Relaxed point defects in Th2Ba2SbAs3 (R-3m)

Each is one defect in a periodic cell, named by the atoms that it adds and removes. Nearby atoms may have rearranged, and its site needn't be the most stable one. Unless it was free, the lattice is the bulk crystal's, which may come from another functional.

Sb in place of one Th atom (As24Ba16Sb9Th15, charge +2, atomic moments summing to 0.5 μB), loosely relaxed in r2SCAN+rVV10:
64
Lattice="-8.9557 -5.1706 7.6442 0 10.3412 7.6442 -8.9557 5.1706 -7.6442" pbc="T T T"
Ba -8.965 2.582 -3.807
Sb -8.9 5.209 -1.783
As -6.679 1.315 -1.62
As -2.306 1.313 -1.62
As -11.02 1.379 -1.632
As -13.435 5.145 -1.558
As -4.464 5.187 -1.638
As -11.183 9.037 -1.574
As -6.707 9.078 -1.638
As -8.959 12.911 -1.58
Th -11.102 3.894 -0.046
Th -6.685 3.886 -0.01
Th -2.26 3.893 -0.01
Th -8.952 7.749 0.012
Th -13.414 7.75 0.003
Th -6.752 11.561 -0.021
Sb -13.365 2.298 1.442
As -8.925 2.605 1.589
As -11.168 6.439 1.63
As -6.702 6.471 1.566
Sb -4.47 2.585 1.734
As -6.943 14.188 1.663
Sb -8.953 10.337 1.752
Ba -15.639 1.337 3.794
Ba -11.151 1.27 3.769
Ba -6.696 1.289 3.822
Ba -2.255 1.29 3.825
Ba -13.384 5.162 3.821
Ba -8.893 5.166 3.823
Ba -4.479 5.166 3.822
Ba -0.045 5.166 3.821
Ba -6.699 9.044 3.823
Ba -2.253 9.044 3.818
Ba -15.645 8.995 3.851
Ba -11.155 9.059 3.874
Ba -13.417 12.897 3.856
Sb -8.951 -0.005 5.893
Sb -4.47 7.747 5.909
As -6.943 -3.862 5.983
As -11.168 3.893 6.014
As -6.703 3.862 6.078
As -8.927 7.727 6.055
Sb -13.373 8.021 6.192
Th -13.414 2.58 7.639
Th -8.953 2.582 7.632
Sb -14.362 10.33 7.64
Th -8.899 10.337 7.642
Th -4.521 10.335 7.645
Th -0.205 10.336 7.644
Th -6.75 -1.233 7.666
Th -11.104 6.44 7.692
Th -6.686 6.447 7.654
Th -2.264 6.438 7.655
As -8.957 -2.581 9.227
As -11.184 1.296 9.219
As -13.437 5.185 9.202
As -6.706 1.252 9.281
As -4.467 5.144 9.282
As -11.012 8.952 9.277
As -6.682 9.017 9.266
As -2.306 9.018 9.265
Sb -8.9 5.122 9.424
Ba -13.417 7.776 11.431
Ba -8.965 7.747 11.453

Ba in place of one As atom (As23Ba17Sb8Th16, charge +3), relaxed in r2SCAN+rVV10:
64
Lattice="-8.9557 -5.1706 7.6442 0 10.3412 7.6442 -8.9557 5.1706 -7.6442" pbc="T T T"
Ba -8.982 2.574 -3.787
As -11.183 1.268 -1.665
Sb -8.962 5.224 -1.745
As -15.67 1.286 -1.615
As -6.707 1.302 -1.627
As -2.245 1.274 -1.645
As -13.432 5.158 -1.615
As -4.437 5.191 -1.572
As -11.094 9.009 -1.587
As -8.842 12.852 -1.544
Ba -6.771 9.362 -0.975
Th -13.379 0.065 -0.055
Th -11.221 3.786 -0.065
Th -6.72 3.879 -0.048
Th -11.181 11.625 0.001
Th -9.385 7.49 0.279
As -6.727 6.626 1.399
As -8.953 2.594 1.553
Sb -8.852 10.295 1.617
Sb -13.436 2.58 1.728
Sb -4.477 2.595 1.694
As -11.392 6.311 1.737
As -15.684 -0.951 1.853
Ba -13.415 5.174 3.75
Ba -11.185 1.27 3.778
Ba -6.715 1.267 3.758
Ba -2.26 1.268 3.797
Ba -15.683 1.376 3.825
Ba -8.949 5.122 3.835
Ba -4.465 5.122 3.841
Ba -6.72 9.043 3.823
Ba -11.213 9.058 3.835
Ba -13.4 -2.559 3.872
Sb -8.946 -0.01 5.876
Sb -13.521 7.698 5.9
Sb -4.456 7.735 5.868
As -11.252 3.827 6.043
As -6.711 3.875 5.997
As -8.969 7.72 6.02
Th -8.994 -5.074 7.62
Th -11.149 -1.38 7.591
Th -6.699 -1.304 7.608
Th -8.864 2.58 7.585
Th -4.56 2.57 7.594
Th -11.213 6.455 7.606
Th -6.714 6.473 7.621
Th -8.944 10.322 7.609
Th -4.491 10.319 7.631
Th -13.036 2.333 7.86
Th -15.653 7.091 8.03
As -13.572 5.117 9.084
As -8.95 -2.571 9.244
As -6.726 1.287 9.23
As -4.466 5.149 9.193
As -11.237 9.015 9.184
As -6.714 9.029 9.201
As -2.226 9.037 9.188
As -11.01 1.168 9.334
Sb -8.979 5.146 9.332
Ba -8.979 0.019 11.36
Ba -6.716 3.904 11.44
Ba -8.945 7.754 11.408
Ba -4.478 7.75 11.413
Ba -11.151 3.884 11.493

Ba in place of one As atom (As23Ba17Sb8Th16, charge +5), loosely relaxed in r2SCAN+rVV10:
64
Lattice="-8.9557 -5.1706 7.6442 0 10.3412 7.6442 -8.9557 5.1706 -7.6442" pbc="T T T"
Sb -8.945 5.287 -1.772
As -11.208 1.3 -1.671
As -6.715 1.336 -1.657
As -2.253 1.299 -1.652
As -15.67 1.298 -1.632
As -13.434 5.164 -1.63
As -4.468 5.288 -1.586
As -11.127 9.002 -1.587
As -8.875 12.88 -1.578
Ba -6.558 9.011 -0.99
Th -11.222 3.797 -0.1
Th -6.726 3.9 -0.051
Th -9.417 7.511 0.269
As -6.721 6.638 1.396
As -8.963 2.62 1.508
Sb -8.842 10.275 1.56
As -15.671 -1.013 1.707
Sb -13.446 2.591 1.721
Sb -4.491 2.613 1.665
As -11.406 6.317 1.703
Ba -15.675 1.256 3.722
Ba -6.726 1.273 3.743
Ba -13.394 5.199 3.705
Ba -13.395 -2.561 3.838
Ba -11.189 1.291 3.777
Ba -2.278 1.284 3.772
Ba -8.954 5.123 3.835
Ba -6.722 9.048 3.809
Ba -11.207 9.089 3.817
Ba -9.005 12.916 3.815
Ba -4.471 5.106 3.855
Sb -4.469 7.744 5.849
Sb -8.964 0.002 5.867
Sb -13.532 7.678 5.88
As -6.73 3.877 6
As -8.987 7.734 5.992
As -11.283 3.813 6.056
Th -13.377 10.406 7.545
Th -9.01 -5.084 7.581
Th -11.135 -1.388 7.594
Th -6.707 -1.297 7.575
Th -8.847 2.577 7.594
Th -4.574 2.587 7.58
Th -11.213 6.459 7.594
Th -6.727 6.484 7.609
Th -2.25 6.467 7.62
Th -8.942 10.333 7.597
Th -4.508 10.332 7.606
Th -15.693 7.006 7.936
Th -12.926 2.292 7.966
As -13.58 5.089 9.046
As -8.937 -2.574 9.237
As -6.716 1.269 9.237
As -4.469 5.166 9.176
As -11.237 9.034 9.152
As -6.727 9.048 9.17
As -2.236 9.042 9.169
Sb -8.991 5.155 9.318
As -10.923 1.113 9.405
Ba -8.932 -0.01 11.417
Ba -6.725 3.915 11.421
Ba -8.95 7.771 11.386
Ba -4.515 7.778 11.381
Ba -11.14 3.896 11.506

Ba in place of one As atom (As23Ba17Sb8Th16, charge +4, atomic moments summing to 0.3 μB), loosely relaxed in r2SCAN+rVV10:
64
Lattice="-8.9557 -5.1706 7.6442 0 10.3412 7.6442 -8.9557 5.1706 -7.6442" pbc="T T T"
Ba -8.997 2.584 -3.791
As -11.19 1.271 -1.664
Sb -8.962 5.245 -1.739
As -15.668 1.28 -1.613
As -6.709 1.314 -1.636
As -2.243 1.276 -1.646
As -13.431 5.157 -1.62
As -4.441 5.212 -1.577
As -11.101 9.007 -1.582
As -8.829 12.836 -1.527
Ba -6.721 9.393 -0.99
Th -13.371 0.067 -0.068
Th -11.222 3.781 -0.075
Th -6.717 3.883 -0.039
Th -11.186 11.622 -0.001
Th -9.386 7.509 0.278
Th -6.726 12.258 0.447
As -6.729 6.637 1.388
As -8.951 2.598 1.535
Sb -8.867 10.287 1.638
Sb -13.433 2.573 1.714
Sb -4.481 2.595 1.69
As -11.391 6.302 1.702
As -15.661 -0.917 1.817
Ba -13.424 5.168 3.729
Ba -11.181 1.274 3.78
Ba -6.719 1.26 3.76
Ba -2.258 1.278 3.791
Ba -15.671 1.385 3.841
Ba -8.948 5.118 3.838
Ba -4.466 5.12 3.843
Ba -11.231 9.047 3.846
Ba -6.708 9.035 3.827
Ba -13.387 -2.558 3.874
Sb -8.953 -0.008 5.875
Sb -13.566 7.65 5.937
Sb -4.453 7.73 5.872
As -11.258 3.827 6.043
As -6.717 3.877 5.994
As -8.978 7.72 6.012
Th -9.005 -5.071 7.621
Th -11.146 -1.384 7.593
Th -6.705 -1.301 7.595
Th -8.861 2.578 7.585
Th -4.57 2.577 7.591
Th -11.208 6.447 7.616
Th -6.716 6.469 7.621
Th -8.935 10.318 7.617
Th -4.493 10.32 7.622
Th -13.023 2.333 7.878
As -13.557 5.121 9.102
As -8.95 -2.574 9.231
As -6.722 1.283 9.222
As -4.466 5.147 9.196
As -11.229 9.021 9.172
As -6.711 9.03 9.191
As -2.227 9.034 9.189
As -11 1.16 9.338
Sb -8.976 5.144 9.337
Ba -8.959 -0.006 11.369
Ba -6.723 3.891 11.444
Ba -8.941 7.759 11.406
Ba -4.498 7.758 11.407
Ba -11.146 3.876 11.501

Ba in place of one Sb atom (As24Ba17Sb7Th16, charge +1), loosely relaxed in r2SCAN+rVV10:
64
Lattice="-8.9557 -5.1706 7.6442 0 10.3412 7.6442 -8.9557 5.1706 -7.6442" pbc="T T T"
Ba -8.922 2.794 -3.635
Ba -11.008 6.391 -3.633
As -6.676 1.228 -1.61
As -15.683 1.281 -1.624
As -11.206 1.287 -1.619
As -2.26 1.285 -1.594
As -13.446 5.147 -1.627
As -4.642 5.126 -1.616
As -6.829 8.954 -1.629
As -11.235 9.137 -1.626
As -8.971 12.917 -1.595
Ba -8.368 5.543 -1.034
Th -11.37 3.772 0.012
Th -4.521 7.735 -0.01
Th -6.345 3.52 0.21
Th -9.077 8.292 0.189
As -8.939 2.682 1.426
As -11.063 6.421 1.381
As -6.789 6.42 1.531
Sb -13.508 2.541 1.704
Sb -4.205 2.401 1.958
Sb -8.993 10.682 1.97
Ba -15.657 1.295 3.695
Ba -11.228 1.28 3.782
Ba -6.719 1.255 3.817
Ba -13.455 5.151 3.784
Ba -8.966 5.165 3.77
Ba -4.486 5.159 3.811
Ba -0.042 5.192 3.789
Ba -2.26 9.034 3.8
Ba -11.217 9.058 3.831
Ba -6.747 9.055 3.818
Ba -4.486 12.881 3.803
Sb -9.001 -0.008 5.847
Sb -13.46 7.721 5.844
Sb -4.513 7.746 5.863
As -11.224 3.858 6.002
As -6.752 3.869 6.001
As -8.986 7.727 6.012
Th -6.77 -1.305 7.583
Th -8.985 2.574 7.602
Th -4.519 2.6 7.585
Th -11.222 6.438 7.607
Th -6.741 6.448 7.616
Th -13.466 10.293 7.594
Th -8.966 10.295 7.598
Th -0.011 10.335 7.641
Th -11.141 -1.334 7.653
Th -15.681 6.533 7.655
Th -2.288 6.544 7.653
Th -4.438 10.264 7.661
As -11.225 1.265 9.181
As -6.726 1.271 9.2
As -4.494 5.15 9.211
As -13.479 5.157 9.188
As -11.226 9.033 9.211
As -6.731 9.03 9.216
As -8.952 -2.587 9.255
Sb -8.988 5.148 9.346
As -15.679 9.055 9.252
As -2.214 9.067 9.316
Ba -6.748 3.865 11.428
Ba -8.98 7.731 11.429
Ba -4.488 7.74 11.441

Ba in place of one Sb atom (As24Ba17Sb7Th16, charge +3, atomic moments summing to 0.8 μB), loosely relaxed in r2SCAN+rVV10:
64
Lattice="-8.9557 -5.1706 7.6442 0 10.3412 7.6442 -8.9557 5.1706 -7.6442" pbc="T T T"
Ba -6.803 6.417 -3.793
Ba -8.966 2.774 -3.652
Ba -11.086 6.391 -3.742
As -15.685 1.285 -1.605
As -11.243 1.333 -1.603
As -6.68 1.289 -1.618
As -2.24 1.29 -1.599
As -13.383 5.12 -1.619
As -4.562 5.12 -1.611
As -6.829 8.985 -1.584
As -11.171 9.065 -1.611
As -8.957 12.925 -1.597
Ba -8.73 5.419 -0.858
Th -4.491 7.74 -0.024
Th -11.527 3.662 0.124
Th -6.332 3.6 0.162
Th -9.016 8.313 0.242
As -8.952 2.735 1.39
As -11.074 6.395 1.4
As -6.809 6.415 1.471
Sb -13.617 2.458 1.822
Sb -4.236 2.437 1.879
Sb -8.936 10.709 1.953
Ba -11.215 1.261 3.803
Ba -6.704 1.267 3.794
Ba -13.479 5.146 3.808
Ba -8.955 5.166 3.793
Ba -4.461 5.16 3.793
Ba -11.208 9.077 3.815
Ba -6.708 9.059 3.808
Sb -8.958 -0.007 5.852
Sb -13.433 7.735 5.852
Sb -4.486 7.74 5.859
As -11.217 3.862 5.993
As -6.718 3.866 5.993
As -8.959 7.756 5.997
Th -11.127 -1.318 7.626
Th -6.787 -1.317 7.614
Th -8.964 2.587 7.592
Th -4.495 2.584 7.598
Th -11.191 6.44 7.599
Th -6.726 6.448 7.597
Th -15.656 6.541 7.637
Th -2.267 6.546 7.632
Th -13.492 10.272 7.615
Th -8.956 10.319 7.585
Th -4.43 10.273 7.623
Th -0.005 10.334 7.635
As -11.203 1.273 9.177
As -6.718 1.268 9.182
As -13.451 5.163 9.175
As -4.462 5.155 9.185
As -11.2 9.049 9.177
As -6.728 9.051 9.185
As -8.956 -2.583 9.25
Sb -8.957 5.156 9.332
As -2.241 9.047 9.274
As -15.676 9.05 9.255
Ba -8.976 0.028 11.443
Ba -11.198 3.872 11.425
Ba -6.725 3.87 11.423
Ba -13.409 7.72 11.435
Ba -8.965 7.736 11.422
Ba -4.531 7.727 11.425

Ba in place of one Sb atom (As24Ba17Sb7Th16, charge +5), loosely relaxed in r2SCAN+rVV10:
64
Lattice="-8.9557 -5.1706 7.6442 0 10.3412 7.6442 -8.9557 5.1706 -7.6442" pbc="T T T"
Ba -6.851 6.394 -3.755
Ba -8.957 2.751 -3.729
Ba -11.053 6.389 -3.731
As -15.667 1.293 -1.593
As -2.249 1.294 -1.595
As -11.217 1.379 -1.613
As -6.697 1.384 -1.605
As -13.384 5.12 -1.616
As -4.544 5.118 -1.614
As -11.11 9.022 -1.599
As -6.81 9.011 -1.605
As -8.958 12.928 -1.59
Ba -8.922 5.194 -0.821
Th -11.63 3.632 0.189
Th -6.265 3.617 0.211
Th -8.961 8.278 0.219
As -8.955 2.765 1.368
As -11.049 6.375 1.374
As -6.861 6.376 1.387
Sb -13.687 2.424 1.901
Sb -4.205 2.407 1.916
Sb -8.959 10.673 1.911
Ba -11.2 1.268 3.806
Ba -6.715 1.267 3.806
Ba -13.454 5.168 3.807
Ba -8.959 5.168 3.81
Ba -4.457 5.164 3.808
Ba -11.211 9.071 3.807
Ba -6.706 9.075 3.808
Sb -4.485 7.749 5.85
Sb -8.958 -0.011 5.86
Sb -13.434 7.752 5.851
As -11.207 3.867 5.989
As -6.71 3.868 5.986
As -8.958 7.776 5.984
Th -11.115 -1.314 7.625
Th -6.799 -1.312 7.625
Th -13.424 2.592 7.598
Th -8.957 2.591 7.604
Th -4.495 2.594 7.597
Th -15.645 6.546 7.621
Th -11.184 6.455 7.599
Th -6.734 6.453 7.6
Th -2.272 6.549 7.623
Th -13.49 10.275 7.618
Th -8.959 10.326 7.595
Th -4.421 10.271 7.62
As -11.22 1.274 9.172
As -6.697 1.275 9.175
As -13.458 5.162 9.166
As -4.459 5.162 9.168
As -11.195 9.065 9.166
As -6.721 9.065 9.163
As -8.958 -2.601 9.286
Sb -8.959 5.162 9.331
As -15.694 9.06 9.286
As -2.22 9.061 9.29
Ba -8.96 0.059 11.431
Ba -11.19 3.881 11.413
Ba -6.727 3.883 11.413
Ba -13.391 7.734 11.427
Ba -8.957 7.737 11.416
Ba -4.528 7.734 11.426
Th -8.957 5.175 15.26

Ba in place of one Sb atom (As24Ba17Sb7Th16, charge -1), relaxed in r2SCAN+rVV10:
64
Lattice="-8.9557 -5.1706 7.6442 0 10.3412 7.6442 -8.9557 5.1706 -7.6442" pbc="T T T"
Ba -13.405 2.605 -3.824
Ba -4.507 2.606 -3.823
Ba -8.956 10.309 -3.825
Ba -8.956 5.139 -1.898
As -15.662 1.301 -1.609
As -11.195 1.303 -1.618
As -6.714 1.303 -1.613
As -2.249 1.301 -1.61
As -13.438 5.18 -1.632
As -4.475 5.179 -1.63
As -11.186 9.041 -1.614
As -6.725 9.04 -1.616
As -8.955 12.919 -1.609
Th -8.956 0.026 -0.012
Th -11.17 3.913 -0.014
Th -6.747 3.917 -0.016
Th -8.954 7.672 -0.022
Th -4.486 7.751 -0.011
As -8.956 2.584 1.601
As -11.211 6.465 1.62
As -6.698 6.465 1.624
Sb -13.399 2.609 1.705
Sb -4.514 2.609 1.705
Sb -8.956 10.272 1.683
Ba -8.955 -2.578 3.812
Ba -15.637 1.301 3.796
Ba -11.195 1.299 3.811
Ba -6.718 1.299 3.811
Ba -2.273 1.302 3.798
Ba -13.439 5.163 3.818
Ba -8.957 5.176 3.808
Ba -4.472 5.164 3.819
Ba -11.19 9.056 3.812
Ba -6.722 9.057 3.812
Ba -8.955 12.867 3.764
Sb -8.956 0.007 5.888
Sb -13.43 7.758 5.889
Sb -4.482 7.758 5.889
As -11.183 3.885 6.046
As -6.728 3.885 6.044
As -8.955 7.753 6.045
Th -11.193 -1.288 7.625
Th -6.718 -1.288 7.624
Th -8.955 2.583 7.636
Th -4.47 2.58 7.632
Th -15.666 6.454 7.619
Th -11.194 6.469 7.634
Th -6.718 6.469 7.634
Th -2.245 6.454 7.618
Th -13.427 10.339 7.626
Th -4.484 10.339 7.626
As -8.957 -2.571 9.225
As -11.188 1.283 9.231
As -6.723 1.282 9.231
As -13.437 5.183 9.223
As -4.474 5.182 9.223
As -15.672 9.043 9.23
As -2.24 9.044 9.23
As -11.205 9.05 9.229
As -6.706 9.05 9.228
Sb -8.956 5.171 9.381
Ba -11.202 3.875 11.452
Ba -6.709 3.875 11.451
Th -8.956 5.171 15.283

Ba in place of one Sb atom (As24Ba17Sb7Th16, charge +2, atomic moments summing to 0.3 μB), loosely relaxed in r2SCAN+rVV10:
64
Lattice="-8.9557 -5.1706 7.6442 0 10.3412 7.6442 -8.9557 5.1706 -7.6442" pbc="T T T"
Ba -8.945 2.746 -3.63
Ba -11.017 6.395 -3.619
As -6.673 1.232 -1.594
As -15.684 1.285 -1.608
As -11.224 1.259 -1.616
As -2.26 1.287 -1.597
As -4.65 5.127 -1.617
As -13.478 5.16 -1.629
As -6.844 8.928 -1.609
As -11.235 9.132 -1.604
As -8.971 12.914 -1.599
Ba -8.233 5.622 -1.067
Th -11.36 3.788 -0.06
Th -4.519 7.73 -0.001
Th -6.33 3.519 0.222
Th -9.088 8.281 0.209
As -8.941 2.711 1.39
As -11.079 6.419 1.394
As -6.768 6.42 1.568
Sb -13.491 2.551 1.704
Sb -4.214 2.397 1.964
Sb -8.997 10.665 1.959
Ba -15.652 1.299 3.644
Ba -11.222 1.276 3.779
Ba -6.723 1.255 3.827
Ba -13.45 5.156 3.774
Ba -8.968 5.165 3.768
Ba -4.484 5.151 3.821
Ba -0.039 5.19 3.795
Ba -2.264 9.032 3.794
Ba -11.228 9.058 3.83
Ba -6.744 9.055 3.816
Ba -4.484 12.88 3.801
Sb -9.008 -0.019 5.863
Sb -13.472 7.718 5.86
Sb -4.513 7.747 5.866
As -11.234 3.853 6.001
As -6.76 3.869 6.006
As -8.988 7.727 6.011
Th -6.753 -1.296 7.592
Th -8.991 2.578 7.605
Th -4.529 2.605 7.588
Th -11.219 6.434 7.608
Th -6.743 6.449 7.616
Th -15.69 6.526 7.65
Th -13.458 10.304 7.599
Th -8.966 10.291 7.591
Th -0.015 10.33 7.627
Th -11.152 -1.339 7.652
Th -2.289 6.542 7.655
Th -4.435 10.261 7.664
As -11.223 1.257 9.186
As -6.733 1.277 9.201
As -13.483 5.157 9.184
As -4.497 5.157 9.214
As -11.219 9.031 9.204
As -6.734 9.033 9.219
As -8.958 -2.588 9.251
Sb -8.987 5.149 9.346
As -15.681 9.043 9.254
As -2.208 9.068 9.298
Ba -6.744 3.876 11.428
Ba -8.974 7.727 11.431
Ba -4.49 7.745 11.441

Ba in place of one Sb atom (As24Ba17Sb7Th16, charge +4, atomic moments summing to 0.4 μB), loosely relaxed in r2SCAN+rVV10:
64
Lattice="-8.9557 -5.1706 7.6442 0 10.3412 7.6442 -8.9557 5.1706 -7.6442" pbc="T T T"
Ba -6.851 6.396 -3.757
Ba -8.956 2.746 -3.712
Ba -11.052 6.392 -3.734
As -15.671 1.292 -1.599
As -2.244 1.292 -1.599
As -11.228 1.359 -1.604
As -6.683 1.362 -1.596
As -13.381 5.115 -1.615
As -4.548 5.112 -1.613
As -11.103 9.028 -1.588
As -6.817 9.014 -1.594
As -8.958 12.926 -1.6
Ba -8.927 5.272 -0.821
Th -11.609 3.64 0.18
Th -6.29 3.628 0.202
Th -8.961 8.276 0.253
As -8.956 2.75 1.377
As -11.081 6.395 1.414
As -6.826 6.397 1.429
Sb -13.67 2.429 1.872
Sb -4.225 2.415 1.888
Sb -8.96 10.677 1.904
Ba -11.213 1.268 3.805
Ba -6.703 1.268 3.806
Ba -4.447 5.15 3.807
Ba -13.466 5.152 3.806
Ba -8.957 5.17 3.803
Ba -11.206 9.077 3.808
Ba -6.711 9.08 3.809
Sb -13.429 7.746 5.84
Sb -4.489 7.745 5.84
Sb -8.959 -0.007 5.851
As -11.205 3.867 5.99
As -6.712 3.868 5.989
As -8.958 7.767 5.989
Th -11.115 -1.316 7.625
Th -6.798 -1.313 7.623
Th -13.43 2.586 7.597
Th -8.959 2.589 7.599
Th -4.489 2.589 7.596
Th -11.189 6.455 7.599
Th -6.728 6.455 7.599
Th -15.646 6.552 7.623
Th -2.271 6.554 7.624
Th -13.492 10.269 7.619
Th -8.957 10.327 7.588
Th -4.419 10.266 7.622
As -11.214 1.274 9.175
As -6.702 1.276 9.176
As -13.457 5.158 9.169
As -4.462 5.158 9.171
As -11.193 9.058 9.175
As -6.723 9.058 9.174
As -8.957 -2.587 9.26
Sb -8.958 5.162 9.329
As -15.68 9.049 9.261
As -2.232 9.052 9.267
Ba -8.958 0.051 11.427
Ba -11.191 3.882 11.417
Ba -6.726 3.883 11.418
Ba -13.397 7.73 11.423
Ba -8.958 7.735 11.419
Ba -4.52 7.731 11.422
Th -8.957 5.17 15.268

Ba in place of one Th atom (As24Ba17Sb8Th15, charge -1, atomic moments summing to 0.5 μB), relaxed in r2SCAN+rVV10:
64
Lattice="-8.9557 -5.1706 7.6442 0 10.3412 7.6442 -8.9557 5.1706 -7.6442" pbc="T T T"
Ba -4.48 2.586 -3.822
Sb -8.958 5.174 -1.766
As -11.172 1.301 -1.601
As -6.742 1.302 -1.601
As -15.492 1.408 -1.647
As -2.424 1.409 -1.645
As -13.407 5.196 -1.607
As -4.507 5.196 -1.608
As -11.2 9.02 -1.605
As -6.714 9.021 -1.607
As -8.957 12.701 -1.646
Th -13.413 0.001 0
Th -8.958 0.001 0
Ba -0.002 0 0
Th -11.191 3.877 -0.01
Th -6.724 3.878 -0.012
Th -8.956 7.755 -0.009
Th -4.48 7.756 0.001
Th -6.696 11.602 0.009
As -8.957 2.603 1.596
As -11.181 6.452 1.595
As -6.734 6.452 1.597
Sb -13.424 2.594 1.739
Sb -4.492 2.593 1.739
Sb -8.958 10.325 1.742
Ba -8.957 -2.58 3.844
Ba -4.48 -2.584 3.821
Ba -15.671 1.29 3.8
Ba -11.197 1.288 3.818
Ba -6.719 1.289 3.819
Ba -2.243 1.29 3.799
Ba -13.435 5.172 3.82
Ba -8.958 5.172 3.823
Ba -4.48 5.173 3.822
Ba -0.002 5.171 3.822
Ba -15.67 9.047 3.842
Ba -11.197 9.048 3.821
Ba -6.716 9.049 3.822
Ba -2.246 9.047 3.841
Ba -8.958 12.926 3.799
Sb -8.958 0.017 5.901
Sb -13.423 7.748 5.903
Sb -4.491 7.748 5.902
As -11.184 3.886 6.044
As -6.733 3.887 6.044
As -8.958 7.742 6.048
Th -11.219 -1.264 7.631
Th -6.696 -1.264 7.631
Th -4.48 2.586 7.645
Th -6.723 6.462 7.649
Th -4.502 10.34 7.642
Th -8.958 2.587 7.651
Th -2.264 6.433 7.651
Th -11.191 6.46 7.651
As -11.199 1.318 9.247
As -6.717 1.318 9.247
As -11.173 9.036 9.241
As -6.743 9.038 9.241
As -8.957 -2.359 9.289
As -13.407 5.148 9.251
As -4.507 5.147 9.25
As -15.49 8.931 9.286
As -2.423 8.931 9.288
Sb -8.956 5.168 9.409

Th in place of one As atom (As23Ba16Sb8Th17, charge +1, atomic moments summing to 1 μB), loosely relaxed in r2SCAN+rVV10:
64
Lattice="-8.9557 -5.1706 7.6442 0 10.3412 7.6442 -8.9557 5.1706 -7.6442" pbc="T T T"
Ba -6.702 6.492 -3.781
Sb -8.991 5.145 -1.779
As -15.67 1.301 -1.605
As -11.192 1.291 -1.643
As -6.712 1.308 -1.635
As -2.26 1.289 -1.641
As -4.404 5.08 -1.631
As -13.446 5.161 -1.606
As -11.257 9.048 -1.628
As -9.033 13.024 -1.64
Th -6.687 9.195 -0.408
Th -6.715 3.872 -0.089
Th -13.407 0.038 -0.039
Th -11.232 3.805 -0.047
Th -15.663 3.859 -0.001
Th -9.427 7.538 0.129
As -6.714 6.662 1.34
As -8.937 2.61 1.545
Sb -8.873 10.301 1.626
Sb -4.495 2.611 1.702
As -11.404 6.356 1.748
As -15.692 -1.081 1.75
Sb -13.434 2.584 1.758
Ba -11.157 1.264 3.772
Ba -6.718 1.281 3.777
Ba -2.269 1.266 3.787
Ba -8.93 5.163 3.796
Ba -4.479 5.172 3.804
Ba -11.188 9.098 3.788
Ba -8.989 12.908 3.781
Ba -17.824 5.138 3.904
Ba -13.486 5.114 3.901
Ba -6.743 9.069 3.85
Sb -13.394 7.802 5.847
Sb -8.936 -0.008 5.889
Sb -4.482 7.759 5.867
As -11.098 3.858 6.012
As -6.717 3.9 6
As -8.959 7.743 6.006
Th -8.992 -5.104 7.631
Th -11.122 -1.389 7.625
Th -8.841 2.564 7.635
Th -4.567 2.572 7.629
Th -11.199 6.46 7.582
Th -6.719 6.482 7.625
Th -2.237 6.471 7.611
Th -8.957 10.334 7.608
Th -4.49 10.339 7.621
Th -12.952 2.29 7.733
Th -15.726 6.974 7.718
As -13.545 5.092 9.056
As -4.479 5.185 9.195
As -11.201 9.024 9.198
As -2.266 9.042 9.207
As -6.718 9.051 9.212
As -8.937 -2.569 9.272
As -6.707 1.275 9.266
Sb -8.969 5.172 9.34
As -10.943 1.169 9.383
Ba -6.719 3.897 11.445
Ba -13.421 7.733 11.434
Ba -8.952 7.749 11.43
Ba -4.49 7.751 11.431
Ba -11.192 3.892 11.454

Th in place of one As atom (As23Ba16Sb8Th17, charge +3, atomic moments summing to 2 μB), loosely relaxed in r2SCAN+rVV10:
64
Lattice="-8.9557 -5.1706 7.6442 0 10.3412 7.6442 -8.9557 5.1706 -7.6442" pbc="T T T"
Ba -8.881 10.308 -3.746
Sb -8.99 5.168 -1.773
As -6.712 1.312 -1.653
As -15.668 1.302 -1.598
As -11.194 1.297 -1.64
As -2.259 1.29 -1.642
As -4.399 5.082 -1.641
As -13.442 5.164 -1.597
As -11.259 9.049 -1.62
As -9.006 13.006 -1.619
Th -6.664 9.094 -0.335
Th -13.386 0.064 -0.053
Th -11.234 3.804 -0.054
Th -6.714 3.861 -0.084
Th -15.662 3.868 -0.008
Th -9.456 7.535 0.139
As -6.712 6.636 1.344
As -8.934 2.61 1.53
Sb -8.894 10.304 1.613
As -15.682 -1.067 1.738
Sb -4.496 2.61 1.692
As -11.412 6.353 1.75
Sb -13.432 2.585 1.758
Ba -11.141 1.26 3.766
Ba -6.716 1.277 3.776
Ba -2.281 1.276 3.791
Ba -8.918 5.158 3.798
Ba -4.482 5.165 3.806
Ba -11.2 9.093 3.794
Ba -6.75 9.071 3.847
Ba -8.996 12.911 3.787
Ba -15.65 1.327 3.871
Ba -13.471 5.12 3.89
Sb -8.937 -0.005 5.896
Sb -13.437 7.785 5.872
Sb -4.488 7.762 5.857
As -11.094 3.857 6.003
As -6.717 3.897 6.003
As -8.961 7.746 5.996
Th -9.009 -5.074 7.622
Th -11.116 -1.392 7.626
Th -8.831 2.566 7.634
Th -4.582 2.579 7.628
Th -11.18 6.469 7.571
Th -6.72 6.481 7.622
Th -2.265 6.483 7.62
Th -8.945 10.335 7.615
Th -4.497 10.337 7.62
Th -12.903 2.271 7.721
Th -15.745 7 7.758
As -13.537 5.089 9.049
As -4.479 5.188 9.201
As -11.204 9.021 9.175
As -6.719 9.049 9.199
As -2.26 9.046 9.2
As -8.93 -2.576 9.277
As -6.707 1.271 9.274
Sb -8.979 5.175 9.338
As -10.938 1.156 9.393
Ba -11.202 3.895 11.444
Ba -6.724 3.914 11.437
Ba -13.408 7.723 11.428
Ba -8.944 7.763 11.423
Ba -4.504 7.769 11.424
